Relaxed surfaces of AgAlTe2 (I-42d)

Miller indices refer to the conventional cell with roughly a = 6.3 Å, c = 12.0 Å. A slab's termination, or an adsorbate's site, needn't be the most stable one. Unless it was free, the lattice is the bulk crystal's, which may come from another functional.

A (101) slab (6 Ag, 6 Al and 12 Te atoms), relaxed in r2SCAN with the first 10 atoms held:
24
Lattice="6.3046 0 0 -3.1523 6.7777 0 0 0 30.332" pbc="T T F"
Ag 3.152 2.656 11.97
Te 1.576 0.535 12.781
Al 0 5.312 13.365
Te -1.447 3.251 14.063
Al 0 1.19 14.76
Te 1.576 5.966 15.344
Ag 3.152 3.845 16.156
Te 1.447 1.784 16.853
Ag 0 6.501 17.551
Te -1.576 4.38 18.362
Te 1.593 3.518 7.155
Te -1.526 6.121 8.14
Al 2.721 1.647 8.424
Al 0.002 4.204 9.078
Te 4.832 2.092 9.804
Ag -2.983 6.662 10.439
Te 1.426 4.745 11.234
Al 0.01 2.389 18.97
Te 4.891 0.279 19.665
Al 3.265 5.044 20.478
Te 1.724 2.91 20.906
Ag 2.809 0.313 21.434
Ag -0.161 4.242 22.16
Te -2.215 5.7 22.846

A (110) slab (6 Ag, 6 Al and 12 Te atoms), relaxed in r2SCAN:
24
Lattice="7.4749 0 0 -2.1574 7.1568 0 0 0 25.7271" pbc="T T F"
Te 2.896 6.26 6.585
Te -0.058 2.631 7.279
Al 6.952 0.134 7.867
Ag 2.367 3.935 7.891
Ag 2.015 6.959 9.09
Te -0.832 6.23 9.35
Al -1.044 3.603 9.488
Te 3.988 2.629 9.681
Te 0.197 2.755 11.665
Te 2.76 6.136 11.725
Ag -2.095 7.127 11.677
Al 2.711 3.505 11.81
Al 1.632 7.083 13.918
Te 3.839 2.557 14.002
Ag -1.017 3.549 14.05
Te -0.882 6.334 14.062
Te 2.909 6.207 16.046
Al 0.035 0.025 16.239
Te 0.246 2.651 16.378
Ag 3.094 3.381 16.637
Ag 3.445 0.357 17.836
Al 5.873 3.712 17.86
Te -1.137 6.209 18.449
Te 3.975 2.682 19.142

A (102) slab (10 Ag, 10 Al and 20 Te atoms), relaxed in r2SCAN with the first 8 atoms held:
40
Lattice="6.3046 0 0 0 17.4067 0 0 0 23.2701" pbc="T T F"
Te 4.728 15.109 11.546
Te 4.857 1.961 11.635
Al 0 4.136 11.635
Ag 0 8.488 11.635
Te 4.6 10.664 11.635
Ag 0 12.84 11.635
Al 0 17.191 11.635
Te 4.728 6.219 11.724
Te 4.587 2.344 6.675
Te 4.87 6.501 6.912
Te 4.314 15.233 7.037
Te 4.606 10.651 7.294
Al 5.742 4.221 7.827
Ag 5.66 0.081 7.852
Ag 5.779 13.135 7.859
Al 5.889 8.571 8.039
Ag 3.512 1.925 9.18
Ag 3.374 6.21 9.275
Al 3.199 15.166 9.315
Te 1.448 4.138 9.433
Te 1.712 8.544 9.432
Al 3.122 10.806 9.449
Te 1.693 12.96 9.436
Te 1.571 17.249 9.52
Te 1.571 4.079 13.75
Te 1.693 8.368 13.834
Al 3.122 10.522 13.821
Te 1.712 12.783 13.838
Te 1.448 17.19 13.837
Al 3.199 6.161 13.955
Ag 3.374 15.118 13.995
Ag 3.512 1.996 14.09
Al 5.889 12.757 15.231
Ag 5.66 3.84 15.418
Ag 5.779 8.193 15.411
Al 5.742 17.107 15.443
Te 4.606 10.677 15.976
Te 4.314 6.095 16.233
Te 4.87 14.827 16.358
Te 4.587 1.577 16.595

A (211) slab (8 Ag, 8 Al and 16 Te atoms), relaxed in r2SCAN with the first 12 atoms held:
32
Lattice="7.4749 0 0 -0.5014 11.6241 0 0 0 25.092" pbc="T T F"
Ag 2.157 6.61 10.631
Te 7.045 7.538 10.918
Al 1.079 2.45 11.317
Te 6.074 3.244 11.548
Al 6.974 9.914 12.003
Te 4.494 10.638 12.402
Ag 5.895 5.755 12.69
Te 3.307 6.613 13.145
Ag 4.816 1.595 13.376
Te 2.228 2.524 13.663
Al 3.236 9.059 14.062
Te 0.757 9.853 14.293
Te 5.879 5.148 7.592
Te 4.611 1.076 7.658
Ag 0.96 5.958 8.222
Te 3.046 8.281 8.493
Ag 6.761 0.285 8.88
Al 4.904 3.165 9.14
Al 5.141 7.062 9.137
Te 2.382 3.926 9.593
Ag 3.603 10.826 9.681
Te 0.845 11.567 10.463
Al 2.205 4.883 14.805
Te 7.171 5.627 15.248
Ag 6.439 8.278 15.617
Ag 1.607 0.678 15.761
Te 6.169 1.384 15.896
Al 5.488 3.839 16.061
Te 4.031 9.057 16.557
Al 4.143 0.005 16.901
Te 3.405 4.804 17.082
Te 2.335 0.734 18.374

A (110) slab (10 Ag, 10 Al and 20 Te atoms), relaxed in r2SCAN with the first 16 atoms held:
40
Lattice="7.4749 0 0 -2.1574 7.1568 0 0 0 34.6431" pbc="T T F"
Te 3.809 2.611 13.887
Al 3.737 0 13.978
Ag -1.079 3.578 13.978
Te -0.899 6.335 14.069
Te 2.838 6.335 16.116
Al 0 0 16.207
Ag 2.659 3.578 16.207
Te 0.071 2.611 16.298
Te -1.008 6.189 18.345
Ag 3.737 0 18.436
Al -1.079 3.578 18.436
Te 3.917 2.757 18.527
Te 0.18 2.757 20.574
Ag 0 0 20.665
Al 2.659 3.578 20.665
Te 2.73 6.189 20.756
Te 2.826 6.345 6.581
Te -0.105 2.675 7.232
Al 6.908 0.182 7.848
Ag 2.307 3.998 7.837
Ag 1.98 6.987 9.121
Te -0.884 6.271 9.341
Al 6.373 3.644 9.438
Te 3.929 2.679 9.606
Te 0.147 2.78 11.606
Al 2.651 3.551 11.728
Ag -2.139 7.144 11.69
Te 2.706 6.184 11.769
Te 3.785 2.606 22.874
Al 1.572 7.13 22.915
Ag -1.06 3.566 22.954
Te -0.932 6.358 23.037
Te 2.85 6.257 25.037
Al 7.452 0.066 25.205
Te 0.194 2.692 25.302
Ag 3.058 3.409 25.523
Ag 3.385 0.419 26.807
Al 5.83 3.761 26.795
Te -1.184 6.253 27.411
Te 3.905 2.767 28.062
